Relaxed structures from a DFT study of a free-standing (10-10) film of 9 cation layers cut from α (corundum, R-3c) Al2O3; indexed on a 4.8 × 4.8 × 13.0 Å cell, bare

They can include metastable forms, forms that only their symmetry keeps from distorting, and reference structures, such as a clean host or a free molecule. Many lattices were held, and may come from another functional. Learned potentials proposed many of the starting structures, and made any amorphous part.

A film (36 Al and 54 O atoms), relaxed in r2SCAN+rVV10:
90
Lattice="4.7496 0 0 0 12.9631 0 0 0 26.6" pbc="T T F"
O 2.843 2.759 7.023
O 1.907 9.24 7.025
O 1.436 5.817 7.548
O 3.317 12.298 7.548
Al 2.493 1.13 7.646
Al 2.261 7.612 7.646
Al 2.342 4.228 7.823
Al 2.411 10.71 7.823
O 0.75 1.079 7.994
O 4.004 7.561 7.993
O 3.476 5.051 8.94
Al 0.137 6.175 8.914
O 1.278 11.533 8.94
Al 4.616 12.657 8.914
O 3.34 1.228 9.233
O 1.414 7.709 9.233
Al 0.113 2.286 9.309
O 1.539 3.396 9.256
Al 4.641 8.767 9.308
O 3.215 9.878 9.256
O 0.828 1.117 10.511
Al 2.46 4.592 10.495
O 3.926 7.598 10.511
Al 2.295 11.073 10.495
O 3.866 3.211 10.607
O 0.823 5.49 10.582
O 0.889 9.692 10.607
O 3.932 11.971 10.582
Al 2.435 1.945 10.659
Al 2.319 8.426 10.659
O 1.688 3.275 11.825
O 3.066 9.756 11.825
Al 0.015 0.252 11.888
Al 0.042 4.098 11.932
O 3.333 5.412 11.891
Al 4.74 6.733 11.888
Al 4.712 10.579 11.931
O 1.421 11.894 11.891
O 3.133 1.086 12.073
O 1.621 7.568 12.073
O 0.73 5.397 13.164
O 4.025 11.878 13.163
O 0.936 1.09 13.3
Al 2.381 2.416 13.336
Al 2.375 6.245 13.263
O 3.819 7.571 13.3
Al 2.374 8.897 13.336
Al 2.38 12.726 13.263
O 4.026 3.264 13.437
O 0.729 9.746 13.437
O 3.134 1.094 14.527
O 1.621 7.575 14.527
Al 0.016 1.928 14.712
O 1.422 3.249 14.709
Al 4.713 4.563 14.669
Al 4.739 8.409 14.712
O 3.333 9.73 14.709
Al 0.042 11.045 14.669
O 3.067 5.387 14.775
O 1.688 11.868 14.775
Al 2.436 0.235 15.941
Al 2.32 6.717 15.941
O 3.933 3.171 16.018
O 0.89 5.45 15.993
O 0.823 9.653 16.018
O 3.866 11.932 15.993
O 0.829 1.062 16.09
Al 2.295 4.07 16.106
O 3.927 7.544 16.089
Al 2.46 10.551 16.105
O 3.216 5.264 17.344
Al 4.642 6.375 17.292
O 1.54 11.745 17.344
Al 0.114 12.856 17.292
O 3.341 0.951 17.367
O 1.415 7.432 17.368
Al 4.618 2.485 17.685
O 1.279 3.609 17.66
Al 0.139 8.967 17.685
O 3.477 10.09 17.66
O 0.752 1.099 18.607
O 4.005 7.581 18.607
Al 2.413 4.432 18.777
Al 2.344 10.913 18.777
Al 2.495 1.048 18.954
Al 2.262 7.53 18.954
O 3.319 2.843 19.052
O 1.438 9.325 19.052
O 1.911 5.901 19.577
O 2.848 12.383 19.575

A film (36 Al and 54 O atoms), relaxed in r2SCAN+rVV10:
90
Lattice="4.7496 0 0 0 12.9631 0 0 0 26.5" pbc="T T F"
O 2.842 2.737 7.011
O 1.897 9.235 7.011
O 1.436 5.801 7.526
O 3.317 12.285 7.541
Al 2.492 1.112 7.641
Al 2.259 7.601 7.618
Al 2.34 4.21 7.804
Al 2.407 10.701 7.815
O 0.748 1.063 7.99
O 4.003 7.551 7.96
O 3.478 5.032 8.917
Al 0.134 6.165 8.888
O 1.28 11.527 8.938
Al 4.614 12.642 8.912
O 3.338 1.207 9.231
O 1.539 3.379 9.241
O 1.414 7.698 9.203
O 3.215 9.866 9.238
Al 0.115 2.266 9.3
Al 4.646 8.761 9.28
O 0.826 1.101 10.513
Al 2.462 4.57 10.469
O 3.928 7.58 10.47
Al 2.293 11.065 10.497
O 3.865 3.189 10.592
O 0.827 5.472 10.556
Al 2.326 8.421 10.617
O 0.888 9.682 10.589
O 3.932 11.961 10.584
Al 2.437 1.92 10.66
O 1.692 3.253 11.814
Al 4.746 6.717 11.843
O 3.07 9.748 11.789
Al 0.012 0.232 11.892
Al 0.046 4.075 11.909
O 3.341 5.392 11.857
Al 4.715 10.569 11.93
O 1.421 11.884 11.901
O 1.626 7.553 12.028
O 3.13 1.072 12.089
O 0.74 5.382 13.135
Al 2.385 6.239 13.211
O 3.825 7.561 13.239
O 4.017 11.874 13.177
O 0.93 1.065 13.311
Al 2.388 2.389 13.331
Al 2.374 8.888 13.283
Al 2.374 12.717 13.304
O 4.037 3.234 13.418
O 0.737 9.739 13.409
O 1.633 7.557 14.479
O 3.104 1.071 14.583
Al 4.743 4.538 14.625
Al 0 8.422 14.631
O 3.322 9.735 14.622
Al 0.011 1.874 14.709
O 1.438 3.235 14.68
O 3.084 5.365 14.709
Al 0.004 11.068 14.716
O 1.65 11.879 14.807
Al 2.367 6.718 15.883
O 3.971 3.205 15.976
Al 2.355 4.086 16.003
O 0.929 5.382 16.007
O 3.983 7.506 15.977
O 0.794 9.681 15.952
Al 2.431 10.529 16.004
Al 2.36 0.196 16.062
O 3.818 11.919 16.08
O 0.786 1.14 16.194
O 3.219 5.343 17.22
Al 4.687 6.409 17.211
O 1.447 7.463 17.268
O 3.292 1.041 17.443
O 3.327 9.763 17.375
O 1.559 11.764 17.424
Al 4.686 2.35 17.477
Al 0.156 8.954 17.589
O 1.483 3.419 17.654
Al 4.691 12.613 17.803
Al 2.271 1.932 18.546
O 4.053 7.551 18.541
Al 2.52 10.746 18.611
O 0.739 1.165 18.713
Al 2.539 4.624 18.698
Al 2.295 7.613 18.856
O 3.518 3.143 18.988
O 1.462 9.296 19.015
O 3.817 11.768 19.079
O 1.894 5.996 19.489

A film (36 Al and 54 O atoms), relaxed in r2SCAN+rVV10:
90
Lattice="4.7496 0 0 0 12.9631 0 0 0 26.4" pbc="T T F"
O 2.852 2.626 6.994
O 0.923 9.843 7.408
O 1.234 5.483 7.489
O 3.288 12.299 7.479
Al 2.454 1.015 7.641
O 4.015 7.462 7.746
Al 2.211 4 7.782
Al 2.484 6.696 7.923
Al 2.226 10.853 7.883
O 0.695 1.078 7.956
Al 0.056 8.978 8.676
O 3.272 5.208 8.816
Al 4.591 12.637 8.904
Al 0.072 6.277 8.981
O 1.462 7.595 9.019
O 3.191 9.828 9.054
O 1.427 11.842 9.123
O 3.303 1.166 9.23
Al 0.067 2.217 9.284
O 1.533 3.287 9.263
O 3.971 7.5 10.258
Al 2.398 8.453 10.391
O 0.934 9.687 10.404
O 0.768 1.132 10.53
O 3.824 3.248 10.477
Al 2.4 4.542 10.469
O 0.786 5.429 10.492
Al 2.315 11.082 10.501
O 3.957 11.923 10.55
Al 2.387 1.911 10.618
Al 4.747 6.764 11.739
O 3.105 9.728 11.657
O 1.672 3.269 11.779
O 3.323 5.399 11.781
Al 0 10.535 11.781
Al 4.747 0.212 11.876
Al 0.012 4.092 11.852
O 1.653 7.565 11.869
O 1.428 11.873 11.889
O 3.115 1.083 12.038
O 0.725 5.404 13.053
Al 2.374 6.258 13.115
O 3.828 7.577 13.125
Al 2.377 8.889 13.142
O 4.005 11.877 13.108
O 0.919 1.07 13.275
Al 2.373 2.388 13.286
O 4.022 3.243 13.347
O 0.741 9.732 13.292
Al 2.37 12.72 13.258
O 1.632 7.563 14.362
O 3.094 1.081 14.532
Al 4.735 4.555 14.548
Al 0 8.435 14.524
O 3.318 9.736 14.511
O 1.424 3.247 14.619
O 3.075 5.378 14.622
Al 4.746 11.074 14.619
Al 4.749 1.883 14.661
O 1.641 11.882 14.743
Al 2.36 6.735 15.783
O 3.961 3.216 15.908
Al 2.348 4.104 15.931
O 0.923 5.398 15.923
O 3.979 7.515 15.871
O 0.789 9.687 15.85
Al 2.43 10.527 15.899
Al 2.348 0.193 16.01
O 3.813 11.922 15.997
O 0.775 1.146 16.143
O 3.214 5.359 17.137
Al 4.679 6.428 17.117
O 1.444 7.48 17.17
O 3.318 9.767 17.277
O 1.555 11.781 17.346
O 3.284 1.05 17.382
Al 4.675 2.369 17.42
Al 0.154 8.972 17.495
O 1.475 3.438 17.585
Al 4.69 12.63 17.724
O 4.051 7.568 18.444
Al 2.263 1.949 18.478
Al 2.519 10.755 18.517
Al 2.535 4.646 18.619
O 0.732 1.184 18.654
Al 2.292 7.632 18.759
O 3.512 3.163 18.912
O 1.457 9.31 18.921
O 3.822 11.765 18.992
O 1.894 6.021 19.406
